Relaxed structures from a DFT study of an O vacancy near the interface of Al2O3 on Al0.25Ga0.75N(0001)

They can include metastable forms and reference structures, such as a clean host or a free molecule. Learned potentials proposed many of the starting structures, and made any amorphous part.

A reaction's end (Al71Ga56H6N75O78), relaxed in r2SCAN:
286
Lattice="11.4785 0 0 -0.4415 11.47 0 -0.3357 -0.4538 23.5157" pbc="T T T"
N 3.483 0.875 0.037
N 5.567 3.17 0.07
N 10.939 4.803 0.071
N 7.827 5.493 0.071
N 0.788 10.084 0.073
N 0.352 1.682 0.203
N 8.715 2.4 0.163
N 2.531 4.002 0.154
N 4.695 6.29 0.233
N 6.903 8.59 0.185
N 6.525 0.161 0.326
N 1.72 7.082 0.286
N 10.014 7.848 0.343
N 3.928 9.318 0.252
N 9.099 10.925 0.339
Al 5.166 1.452 0.745
Ga 2.175 2.179 0.733
Ga 10.474 3.023 0.729
Ga 7.342 3.721 0.695
Ga 4.318 4.461 0.792
Ga 1.196 5.252 0.793
Ga 9.564 5.988 0.79
Ga 6.533 6.758 0.786
Ga 2.551 10.614 0.769
Ga 10.945 11.342 0.807
Al 8.273 0.724 0.889
Al 3.469 7.569 0.86
Ga 0.334 8.346 0.856
Ga 8.646 9.095 0.908
Al 5.649 9.832 0.857
N 5.168 1.389 2.689
N 2.151 2.167 2.71
N 10.514 2.973 2.697
N 7.395 3.726 2.699
N 6.52 6.8 2.745
N 3.393 7.56 2.747
N 5.654 9.891 2.749
N 2.548 10.665 2.732
N 8.235 0.683 2.769
N 4.316 4.49 2.75
N 1.234 5.304 2.757
N 9.609 6.011 2.761
N 0.387 8.305 2.8
N 8.716 9.093 2.826
N 10.943 11.372 2.753
Al 6.5 0.18 3.346
Al 3.44 0.93 3.342
Ga 0.361 1.701 3.348
Ga 8.737 2.478 3.349
Ga 5.639 3.191 3.329
Ga 2.543 3.977 3.342
Ga 10.947 4.747 3.374
Ga 7.832 5.503 3.358
Ga 4.752 6.285 3.359
Al 1.678 7.042 3.375
Ga 10.061 7.803 3.379
Ga 6.945 8.58 3.41
Ga 3.867 9.363 3.355
Ga 0.803 10.114 3.396
Ga 9.16 10.892 3.395
N 6.529 0.174 5.25
N 3.413 0.896 5.261
N 0.319 1.723 5.311
N 8.794 2.476 5.314
N 5.655 3.212 5.291
N 2.553 3.977 5.301
N 10.938 4.705 5.342
N 7.82 5.545 5.32
N 4.808 6.316 5.321
N 1.678 7.035 5.276
N 10.04 7.84 5.338
N 3.852 9.387 5.311
N 0.834 10.128 5.345
N 6.995 8.562 5.365
N 9.178 10.838 5.352
Ga 8.294 0.682 5.925
Ga 5.185 1.427 5.903
Ga 2.104 2.192 5.94
Al 10.514 2.958 5.943
Ga 7.428 3.732 5.916
Ga 4.33 4.508 5.888
Ga 1.234 5.255 5.946
Ga 9.618 6.024 5.917
Al 6.542 6.808 5.916
Ga 3.442 7.58 5.919
Ga 0.359 8.326 5.926
Al 8.739 9.086 5.934
Ga 5.646 9.865 5.927
Al 2.561 10.631 5.924
Ga -0.081 -0.08 5.955
N 4.294 4.502 7.835
N 6.559 6.812 7.811
N 8.761 9.099 7.838
N 2.59 10.605 7.826
N -0.041 -0.047 7.917
N 8.303 0.71 7.889
N 5.18 1.442 7.857
N 2.073 2.23 7.922
N 10.516 2.905 7.857
N 7.461 3.698 7.876
N 1.28 5.23 7.926
N 9.645 6.011 7.865
N 3.466 7.624 7.878
N 0.379 8.316 7.876
N 5.612 9.873 7.884
Ga 5.648 3.235 8.43
Ga 4.789 6.299 8.424
Ga 6.525 0.194 8.509
Ga 3.411 0.924 8.501
Al 0.345 1.693 8.541
Al 8.773 2.448 8.469
Al 2.598 3.969 8.472
Ga 10.942 4.715 8.494
Ga 7.865 5.522 8.46
Ga 1.712 7.056 8.502
Ga 10.088 7.801 8.483
Ga 6.979 8.614 8.474
Al 3.88 9.382 8.475
Ga 0.826 10.098 8.522
Ga 9.212 10.889 8.497
N 8.807 2.465 10.36
N 5.626 3.268 10.368
N 2.694 3.977 10.383
N 7.857 5.531 10.413
N 4.824 6.281 10.358
N 10.113 7.779 10.42
N 6.955 8.687 10.446
N 3.886 9.424 10.376
N 9.236 10.888 10.442
N 6.488 0.208 10.476
N 3.384 0.894 10.47
N 0.315 1.691 10.496
N 10.935 4.693 10.468
N 1.758 7.037 10.483
N 0.872 10.053 10.482
Ga 7.427 3.708 10.901
Ga 1.29 5.207 10.883
Ga 5.14 1.512 11.011
Al 4.417 4.558 10.984
Ga 6.568 6.85 10.998
Ga 3.557 7.612 10.98
Ga 8.798 9.11 10.995
Al 5.607 9.928 11.026
Ga 8.309 0.683 11.088
Ga 2.099 2.233 11.054
Al 10.48 2.943 11.069
Ga 9.617 6.022 11.099
Ga 0.39 8.264 11.127
Al 2.567 10.605 11.095
Ga -0.035 -0.176 11.171
H 8.349 0.646 12.624
H 6.772 7.126 12.621
O 7.301 3.324 12.721
O 1.301 5.011 12.712
O 4.714 1.998 12.835
O 4.81 4.767 12.753
O 4.106 7.506 12.776
O 9.116 8.967 12.805
O 5.322 9.95 12.77
O 10.396 3.044 12.907
O 9.18 6.176 12.903
O 2.584 10.776 12.879
O 1.847 2.417 12.975
O 0.351 7.898 13.017
O -0.21 10.753 12.975
Al 5.675 3.346 13.613
Al 8.325 7.639 13.639
Al 0.545 3.625 13.682
Al 8.72 2.958 13.761
Al 4.135 6.058 13.809
Al 0.94 6.396 13.767
Al 5.295 8.442 13.842
Al 10.652 9.217 13.947
Al 4.114 10.832 13.866
Al 3.291 2.156 13.96
Al 1.151 11.176 14.172
O -0.272 5.264 14.496
O 2.543 6.253 14.623
O 7 8.679 14.577
O 8.711 1.411 14.661
Al 9.493 5.766 14.688
O 5.579 0.423 14.842
O 4.073 3.526 14.812
H 7.823 6.47 14.751
O 3.157 0.636 14.932
O 5.35 6.784 14.866
O 9.864 7.7 14.904
O 4.208 9.376 14.921
O 8.696 4.216 14.953
O 9.508 10.302 15.037
O 0.493 0.841 15.081
O 6.614 2.929 15.093
O 0.781 9.674 15.112
Al 10.205 0.545 15.247
O 0.924 3.38 15.423
Al 7.054 1.149 15.464
Al 8.017 9.684 15.705
Al 6.676 7.267 16.124
Al 7.327 4.123 16.314
Al -0.059 4.798 16.334
Al 4.541 0.768 16.383
Al 2.388 6.422 16.394
O 7.287 11.088 16.392
Al 0.585 1.976 16.594
Al 4.169 3.798 16.564
O 9.807 5.731 16.58
Al 4.051 9.093 16.625
O 0.728 6.309 16.683
O 2.555 8.15 16.748
O 10.334 1.368 16.777
Al 9.757 7.519 16.804
O 8.112 8.311 16.789
Al 1.016 9.142 16.768
O 7.33 5.867 16.961
O 6.145 1.358 17.073
O 3.707 2.2 17.127
O 5.357 8.026 17.209
O 5.726 4.116 17.266
O 3.17 5.113 17.252
O 10.83 8.843 17.291
O 3.947 10.707 17.342
O -0.166 3.486 17.568
O 8.49 3.7 17.622
Al 7.172 0.312 17.953
Al 9.632 2.449 17.984
O 1.482 1.347 18.057
Al 8.623 5.459 18.235
O 1.555 9.824 18.377
O 8.497 1.138 18.652
O 9.657 7.013 18.706
Al 3.255 2.219 18.853
Al 5.063 7.565 18.917
Al 10.279 9.288 18.935
Al 5.785 4.486 19.024
Al 1.515 -0.073 19.139
O 5.9 10.72 19.101
O 2.119 3.599 19.224
O 4.593 5.903 19.248
O 3.729 8.721 19.247
O 8.665 10.023 19.193
O -0.646 10.964 19.197
Al 2.865 5.245 19.261
O 1.63 6.572 19.292
Al 4.08 10.57 19.259
Al 0.305 3.364 19.373
O 3.378 0.515 19.512
O 10.564 2.08 19.488
Al 1.899 8.357 19.508
Al 9.838 0.433 19.584
O 4.75 3.128 19.586
O 10.75 4.807 19.642
O 7.399 5.07 19.581
Al -0.281 6.543 19.672
Al 7.098 9.604 19.73
O 6.48 8.009 19.792
O 0.043 8.411 19.906
O 1.559 -0.361 21.045
O 2.993 5.059 21.191
O 3.961 10.505 21.207
O 9.271 0.53 21.299
O 6.682 1.956 21.255
O 0.555 3.421 21.279
O 2.003 8.568 21.325
O 3.382 2.187 21.476
Al 5.202 2.83 21.452
O 8.897 3.756 21.467
O 5.735 4.654 21.467
Al 7.549 5.021 21.474
O 10.788 6.341 21.469
O 7.222 9.662 21.498
Al 3.16 0.364 21.578
Al 10.587 4.47 21.591
O 7.989 6.829 21.59
O 4.795 7.536 21.591
O 10 9.204 21.639
Al 0.434 9.504 21.641
Al 8.308 2.044 21.782
Al 2.228 3.544 21.79
Al 6.599 7.977 21.753
Al 4.431 5.795 21.887
Al 3.631 8.892 21.901
Al 9.589 7.464 22.034
Al 8.725 10.399 22.037
H 0.024 1.219 22.696
H 6.218 -0.3 22.816
H 1.345 6.652 22.78

A reaction's end (Al71Ga56H6N75O78), relaxed in HSE06:
286
Lattice="11.4785 0 0 -0.4415 11.47 0 -0.3357 -0.4538 23.5157" pbc="T T T"
N 3.486 0.885 0.02
N 5.57 3.181 0.045
N 2.523 4.001 0.126
N 10.946 4.797 0.124
N 7.837 5.496 0.071
N 0.797 10.091 0.068
N 0.352 1.684 0.208
N 8.719 2.4 0.16
N 4.705 6.292 0.208
N 6.914 8.594 0.189
N 6.53 0.165 0.324
N 1.729 7.083 0.287
N 10.035 7.845 0.327
N 3.941 9.329 0.257
N 9.109 10.923 0.329
Al 5.168 1.46 0.734
Ga 2.179 2.181 0.731
Ga 7.342 3.721 0.694
Ga 10.471 3.008 0.76
Ga 4.314 4.466 0.774
Ga 1.217 5.257 0.815
Ga 9.564 6.002 0.814
Ga 6.533 6.765 0.786
Ga 2.561 10.625 0.766
Ga 10.951 11.341 0.813
Al 8.278 0.72 0.888
Al 3.481 7.574 0.854
Ga 0.349 8.353 0.859
Ga 8.661 9.094 0.902
Al 5.659 9.837 0.867
N 5.165 1.397 2.677
N 2.148 2.172 2.705
N 10.508 2.973 2.711
N 7.39 3.728 2.692
N 4.31 4.493 2.731
N 6.516 6.801 2.739
N 3.393 7.562 2.739
N 2.546 10.67 2.725
N 8.235 0.684 2.765
N 1.234 5.305 2.766
N 9.604 6.016 2.767
N 0.386 8.308 2.799
N 8.718 9.091 2.818
N 5.653 9.892 2.751
N 10.942 11.372 2.754
Al 6.496 0.184 3.343
Al 3.437 0.933 3.341
Ga 5.632 3.197 3.329
Ga 0.359 1.7 3.357
Ga 8.727 2.478 3.359
Ga 2.545 3.979 3.353
Ga 10.942 4.75 3.386
Ga 7.824 5.505 3.364
Ga 4.748 6.286 3.36
Al 1.678 7.048 3.382
Ga 10.061 7.808 3.39
Ga 6.946 8.58 3.411
Ga 3.863 9.367 3.356
Ga 0.803 10.117 3.401
Ga 9.156 10.889 3.398
N 6.517 0.18 5.243
N 3.402 0.899 5.256
N 0.309 1.725 5.312
N 8.778 2.48 5.318
N 5.641 3.219 5.287
N 2.544 3.981 5.304
N 10.921 4.711 5.344
N 7.806 5.547 5.315
N 4.794 6.319 5.314
N 1.666 7.039 5.28
N 10.03 7.839 5.341
N 3.838 9.387 5.306
N 0.823 10.129 5.345
N 6.985 8.565 5.358
N 9.168 10.839 5.35
Ga 8.28 0.683 5.926
Ga 5.174 1.432 5.904
Ga 2.095 2.195 5.944
Al 10.501 2.961 5.946
Ga 7.412 3.74 5.929
Ga 4.32 4.516 5.904
Ga 9.595 6.027 5.933
Al 6.529 6.81 5.92
Ga 3.432 7.582 5.93
Ga 0.345 8.328 5.939
Al 8.727 9.085 5.941
Ga 5.632 9.869 5.924
Al 2.55 10.633 5.926
Ga 11.387 -0.078 5.96
Ga 1.218 5.258 5.95
N 4.274 4.513 7.846
N 6.539 6.816 7.802
N 8.746 9.097 7.838
N 2.567 10.612 7.826
N -0.056 -0.047 7.915
N 8.283 0.708 7.882
N 5.162 1.447 7.854
N 2.06 2.232 7.919
N 10.501 2.908 7.856
N 7.438 3.709 7.881
N 1.247 5.232 7.924
N 9.609 6.012 7.875
N 3.442 7.624 7.884
N 0.35 8.316 7.887
N 5.588 9.878 7.87
Ga 5.625 3.24 8.438
Ga 6.503 0.193 8.509
Ga 3.398 0.927 8.508
Al 0.332 1.693 8.537
Al 8.751 2.451 8.455
Al 2.57 3.978 8.47
Ga 10.905 4.721 8.503
Ga 7.825 5.54 8.51
Ga 4.789 6.315 8.464
Ga 1.685 7.055 8.507
Ga 10.057 7.793 8.503
Ga 6.953 8.61 8.481
Al 3.86 9.386 8.471
Ga 0.809 10.098 8.528
Ga 9.195 10.889 8.49
N 8.788 2.46 10.335
N 5.596 3.277 10.373
N 2.642 3.985 10.373
N 4.815 6.305 10.381
N 6.933 8.727 10.411
N 3.856 9.428 10.367
N 9.228 10.888 10.431
N 6.462 0.219 10.475
N 3.37 0.897 10.479
N 0.31 1.685 10.491
N 10.881 4.699 10.477
N 7.797 5.54 10.452
N 1.701 7.032 10.484
N 10.064 7.757 10.452
N 0.85 10.045 10.493
Ga 7.409 3.707 10.892
Ga 1.236 5.204 10.889
Ga 3.514 7.603 10.947
Ga 5.127 1.525 11.028
Al 10.462 2.931 11.036
Al 4.372 4.58 10.955
Ga 8.749 9.118 10.973
Al 5.589 9.926 11.002
Ga 8.292 0.685 11.057
Ga 2.09 2.237 11.054
Ga 9.529 6.001 11.149
Ga 0.342 8.256 11.132
Al 2.55 10.605 11.097
Ga -0.056 -0.18 11.168
Ga 6.542 6.928 11.296
H 8.374 0.647 12.595
O 7.34 3.228 12.702
O 4.594 4.714 12.727
O 1.156 4.995 12.725
O 3.878 7.505 12.773
O 9.078 8.962 12.801
O 5.292 9.916 12.753
O 4.749 2 12.858
O 10.418 2.976 12.868
O 2.565 10.778 12.893
O 1.887 2.428 12.987
O 8.989 6.085 13.027
O 0.23 7.873 13.042
O -0.246 10.728 12.98
Al 8.15 7.63 13.446
H 6.834 5.044 13.47
Al 5.7 3.386 13.622
Al 8.769 2.842 13.739
Al 0.527 3.552 13.657
Al 5.208 8.358 13.74
Al 3.958 6.032 13.761
Al 0.827 6.375 13.784
Al 10.581 9.189 13.927
Al 4.113 10.801 13.861
Al 3.338 2.166 13.975
H 6.462 5.296 14.069
Al 1.137 11.138 14.165
O 8.72 1.286 14.626
O -0.366 5.373 14.614
O 6.956 8.507 14.621
O 2.409 6.191 14.652
O 5.575 0.397 14.829
Al 9.337 5.727 14.833
O 5.145 6.79 14.824
O 4.166 3.516 14.859
O 4.202 9.346 14.902
O 3.155 0.651 14.956
O 8.988 3.982 15.025
O 9.575 7.616 14.984
O 0.476 0.799 15.062
O 6.702 2.899 15.085
O 0.743 9.641 15.115
O 9.49 10.206 15.074
Al 10.199 0.451 15.242
Al 7.071 1.09 15.426
O 0.849 3.356 15.395
O 7.533 5.866 15.687
Al 8.012 9.537 15.739
Al 6.513 7.259 16.006
Al 7.496 4.117 16.206
Al -0.105 4.744 16.334
Al 4.556 0.756 16.364
Al 2.357 6.346 16.427
O 7.272 10.983 16.36
Al 0.567 1.932 16.557
Al 4.354 3.841 16.599
Al 3.999 9.048 16.596
O 2.499 8.1 16.734
O 10.335 1.28 16.768
O 9.769 5.701 16.817
Al 0.969 9.105 16.767
O 0.755 6.129 16.897
Al 9.609 7.486 16.907
O 7.949 8.219 16.923
O 6.188 1.326 17.04
O 3.825 2.244 17.141
O 5.282 7.928 17.196
O 5.926 4.374 17.252
O 3.28 5.11 17.281
O 10.785 8.781 17.294
O 3.959 10.677 17.319
O -0.195 3.407 17.55
O 8.512 3.695 17.664
Al 7.193 0.247 17.903
Al 9.628 2.374 17.944
O 1.518 1.325 18.002
O 1.552 9.802 18.352
O 8.508 1.081 18.62
Al 9.077 5.241 18.551
Al 3.259 2.228 18.82
O 9.7 7.121 18.85
Al 5.059 7.579 18.936
Al 10.277 9.215 18.973
Al 1.521 -0.088 19.103
Al 5.882 4.536 19.067
O 5.913 10.697 19.08
O 2.101 3.592 19.212
Al 2.921 5.219 19.249
O 3.737 8.737 19.239
O 8.682 10.012 19.221
Al 4.094 10.577 19.23
O -0.635 10.926 19.186
Al 0.272 3.371 19.337
O 4.643 5.918 19.299
O 1.684 6.564 19.363
O 3.393 0.521 19.483
O 10.555 2.064 19.481
O 4.773 3.189 19.543
O 10.64 4.849 19.481
Al 1.937 8.367 19.52
Al 9.846 0.392 19.571
O 7.526 5.109 19.573
Al -0.196 6.574 19.681
Al 7.109 9.595 19.729
O 6.483 8.01 19.799
O 0.109 8.422 19.946
O 1.578 -0.35 21.021
O 6.706 2.009 21.228
O 0.539 3.538 21.218
O 3.039 5.036 21.177
O 3.981 10.525 21.191
O 9.276 0.526 21.291
O 2.041 8.592 21.338
O 3.391 2.2 21.436
Al 5.213 2.854 21.429
O 5.783 4.681 21.419
O 10.797 6.285 21.449
O 8.93 3.766 21.481
Al 7.582 5.042 21.516
O 7.229 9.665 21.497
Al 3.174 0.373 21.554
O 8.005 6.841 21.605
O 4.81 7.558 21.595
O 10.017 9.195 21.625
Al 0.467 9.518 21.634
Al 10.584 4.467 21.727
Al 8.321 2.04 21.782
Al 2.23 3.556 21.758
Al 6.612 7.987 21.762
Al 4.459 5.811 21.858
Al 3.659 8.92 21.91
Al 9.616 7.457 22.017
Al 8.738 10.392 22.027
H 0.01 1.209 22.705
H 6.223 -0.308 22.816
H 1.363 6.651 22.784

A reaction's end (Al71Ga56H6N75O78), relaxed in HSE06:
286
Lattice="11.4785 0 0 -0.4415 11.47 0 -0.3357 -0.4538 23.5157" pbc="T T T"
N 3.489 0.885 0.017
N 5.574 3.177 0.042
N 2.528 3.998 0.122
N 10.948 4.792 0.117
N 7.84 5.493 0.07
N 0.8 10.087 0.067
N 0.354 1.678 0.204
N 8.72 2.396 0.158
N 4.708 6.29 0.208
N 6.917 8.592 0.188
N 6.532 0.159 0.322
N 1.732 7.079 0.285
N 10.036 7.843 0.331
N 3.945 9.326 0.258
N 9.113 10.92 0.331
Al 5.171 1.454 0.73
Ga 2.179 2.177 0.725
Ga 7.345 3.716 0.69
Ga 10.474 3.002 0.753
Ga 4.317 4.462 0.769
Ga 1.218 5.252 0.807
Ga 9.568 5.998 0.811
Ga 6.536 6.762 0.783
Ga 2.563 10.621 0.763
Ga 10.954 11.335 0.814
Al 8.279 0.714 0.886
Al 3.482 7.571 0.853
Ga 0.351 8.349 0.857
Ga 8.661 9.092 0.902
Al 5.661 9.832 0.867
N 5.163 1.381 2.672
N 2.145 2.158 2.699
N 10.508 2.959 2.704
N 7.39 3.715 2.686
N 4.307 4.48 2.726
N 6.514 6.789 2.736
N 3.39 7.552 2.738
N 2.543 10.658 2.723
N 8.233 0.67 2.764
N 1.232 5.293 2.757
N 9.604 6.005 2.764
N 0.384 8.298 2.796
N 8.715 9.081 2.816
N 5.652 9.88 2.75
N 10.939 11.359 2.755
Al 6.494 0.17 3.343
Al 3.434 0.92 3.337
Ga 5.63 3.18 3.315
Ga 2.539 3.965 3.342
Ga 0.356 1.686 3.355
Ga 8.728 2.464 3.351
Ga 10.942 4.735 3.378
Ga 7.823 5.491 3.356
Ga 4.744 6.272 3.351
Al 1.672 7.035 3.376
Ga 10.059 7.799 3.385
Ga 6.945 8.568 3.408
Ga 3.862 9.357 3.352
Ga 0.801 10.105 3.401
Ga 9.154 10.876 3.4
N 6.512 0.155 5.244
N 3.395 0.88 5.253
N 0.301 1.703 5.312
N 8.777 2.455 5.307
N 5.634 3.191 5.269
N 2.53 3.958 5.292
N 10.92 4.688 5.334
N 7.803 5.524 5.308
N 4.782 6.295 5.307
N 1.653 7.02 5.273
N 10.024 7.827 5.335
N 3.835 9.372 5.303
N 0.817 10.111 5.346
N 6.979 8.541 5.355
N 9.162 10.815 5.353
Ga 8.277 0.661 5.923
Ga 5.168 1.408 5.899
Ga 2.086 2.173 5.941
Al 10.494 2.941 5.945
Ga 7.404 3.708 5.905
Ga 4.309 4.481 5.878
Ga 1.213 5.237 5.948
Ga 9.601 6.01 5.909
Al 6.52 6.785 5.905
Ga 3.418 7.566 5.911
Ga 0.337 8.311 5.94
Al 8.716 9.063 5.947
Ga 5.63 9.842 5.926
Al 2.543 10.615 5.924
Ga 11.378 -0.1 5.964
N 4.254 4.456 7.812
N 9.624 5.996 7.842
N 6.52 6.772 7.787
N 2.557 10.587 7.824
N -0.072 -0.074 7.922
N 8.277 0.681 7.879
N 5.153 1.416 7.85
N 2.044 2.201 7.917
N 10.488 2.888 7.857
N 7.425 3.663 7.85
N 1.242 5.209 7.924
N 3.42 7.606 7.86
N 0.338 8.297 7.89
N 8.722 9.066 7.851
N 5.589 9.837 7.878
Ga 5.616 3.21 8.433
Ga 7.846 5.488 8.424
Ga 4.74 6.261 8.388
Ga 6.498 0.161 8.499
Ga 3.387 0.901 8.504
Al 0.316 1.669 8.539
Al 8.738 2.423 8.456
Al 2.556 3.945 8.469
Ga 10.897 4.703 8.506
Ga 1.672 7.034 8.507
Ga 10.046 7.772 8.506
Ga 6.937 8.553 8.496
Al 3.851 9.361 8.465
Ga 0.799 10.076 8.537
Ga 9.178 10.859 8.501
N 8.768 2.435 10.34
N 7.855 5.471 10.331
N 4.71 6.22 10.282
N 5.587 3.245 10.376
N 2.618 3.946 10.377
N 3.847 9.406 10.36
N 9.195 10.852 10.445
N 6.462 0.169 10.454
N 3.36 0.873 10.474
N 0.286 1.662 10.493
N 10.866 4.69 10.484
N 1.691 7.016 10.491
N 10.053 7.747 10.458
N 6.898 8.578 10.466
N 0.836 10.03 10.504
Ga 7.399 3.695 10.897
Ga 1.225 5.184 10.892
Ga 3.513 7.583 10.927
Ga 5.124 1.479 11.016
Al 10.442 2.92 11.036
Al 4.339 4.525 10.976
Ga 6.468 6.677 11.036
Ga 8.728 9.076 11.011
Al 5.578 9.881 11.016
Ga 8.273 0.662 11.063
Ga 2.07 2.202 11.054
Ga 0.333 8.241 11.144
Al 2.543 10.585 11.108
Ga -0.077 -0.198 11.178
Ga 9.504 6.009 11.156
H 6.396 6.032 12.438
H 8.304 0.688 12.604
O 7.322 3.357 12.736
O 1.154 4.988 12.729
O 4.053 7.549 12.707
O 4.572 4.671 12.768
H 6.772 8.001 12.775
O 9.153 9.06 12.83
O 5.299 10.027 12.755
O 4.755 1.957 12.854
O 10.396 2.982 12.867
O 2.564 10.794 12.897
O 1.878 2.41 12.991
O 8.901 6.24 13.006
O -0.228 10.784 13.003
O 0.26 7.896 13.056
Al 5.684 3.353 13.623
Al 0.514 3.549 13.644
Al 8.22 7.827 13.624
Al 4.071 6.111 13.727
Al 5.343 8.461 13.748
Al 8.741 2.872 13.757
Al 0.858 6.384 13.784
Al 4.117 10.855 13.873
Al 3.338 2.158 13.969
Al 10.64 9.258 13.955
Al 1.16 11.177 14.179
O 8.727 1.306 14.636
O -0.395 5.418 14.576
O 2.484 6.238 14.594
Al 9.305 5.763 14.769
O 5.23 6.868 14.801
O 7.001 8.665 14.835
O 5.599 0.426 14.874
O 4.193 3.452 14.878
O 4.229 9.384 14.889
O 3.173 0.646 14.954
O 9.021 4.013 15.028
O 9.578 7.649 15.011
O 0.494 0.826 15.096
O 6.738 2.93 15.077
O 0.755 9.667 15.119
O 9.52 10.234 15.153
Al 10.212 0.486 15.266
O 0.824 3.388 15.383
Al 7.094 1.118 15.472
O 7.535 5.892 15.59
Al 8.067 9.607 15.928
Al 6.55 7.299 16.026
Al 7.514 4.167 16.188
Al -0.128 4.781 16.303
Al 4.573 0.781 16.387
Al 2.39 6.372 16.376
O 7.322 11.072 16.468
Al 0.568 1.973 16.575
Al 4.363 3.847 16.601
Al 4.034 9.072 16.578
O 2.534 8.122 16.721
O 10.334 1.324 16.788
O 9.768 5.718 16.841
O 0.767 6.182 16.789
Al 0.996 9.112 16.769
Al 9.657 7.489 16.931
O 8.011 8.213 17.033
O 6.189 1.39 17.074
O 3.819 2.258 17.156
O 5.938 4.412 17.237
O 5.306 7.951 17.209
O 3.283 5.129 17.257
O 10.818 8.791 17.313
O 3.984 10.693 17.329
O -0.179 3.456 17.554
O 8.513 3.724 17.663
Al 7.184 0.339 17.98
O 1.52 1.353 18.02
Al 9.635 2.414 17.967
O 1.573 9.816 18.354
Al 9.089 5.262 18.566
O 8.513 1.149 18.688
Al 3.267 2.242 18.835
O 9.736 7.138 18.884
Al 5.069 7.593 18.94
Al 10.287 9.226 18.99
Al 1.532 -0.074 19.105
Al 5.893 4.551 19.057
O 5.919 10.734 19.114
O 2.119 3.618 19.209
Al 2.928 5.242 19.236
O 8.694 10.044 19.227
Al 4.1 10.586 19.238
O -0.622 10.939 19.187
Al 0.294 3.393 19.338
O 4.649 5.929 19.289
O 1.679 6.578 19.34
O 3.748 8.746 19.254
O 3.4 0.53 19.488
O 10.587 2.085 19.486
O 4.792 3.199 19.538
O 10.646 4.862 19.508
Al 1.949 8.382 19.522
Al 9.869 0.418 19.582
O 7.532 5.126 19.577
Al -0.182 6.592 19.713
Al 7.12 9.614 19.73
O 6.491 8.028 19.804
O 0.129 8.446 19.965
O 1.587 -0.348 21.024
O 6.712 2.008 21.226
O 0.554 3.552 21.218
O 3.043 5.055 21.172
O 3.986 10.531 21.199
O 9.301 0.537 21.303
O 2.056 8.588 21.343
O 3.399 2.21 21.426
Al 5.223 2.86 21.424
O 5.788 4.686 21.422
O 8.932 3.769 21.479
Al 7.586 5.046 21.52
O 10.814 6.297 21.47
O 7.239 9.675 21.5
Al 3.18 0.378 21.555
O 8.011 6.845 21.607
O 4.821 7.56 21.596
O 10.02 9.198 21.625
Al 0.479 9.517 21.634
Al 10.59 4.471 21.717
Al 8.327 2.042 21.78
Al 2.242 3.569 21.756
Al 6.621 7.995 21.759
Al 4.465 5.817 21.86
Al 3.671 8.923 21.911
Al 9.62 7.463 22.022
Al 8.748 10.398 22.028
H 0.011 1.198 22.701
H 6.226 -0.317 22.814
H 1.365 6.65 22.782
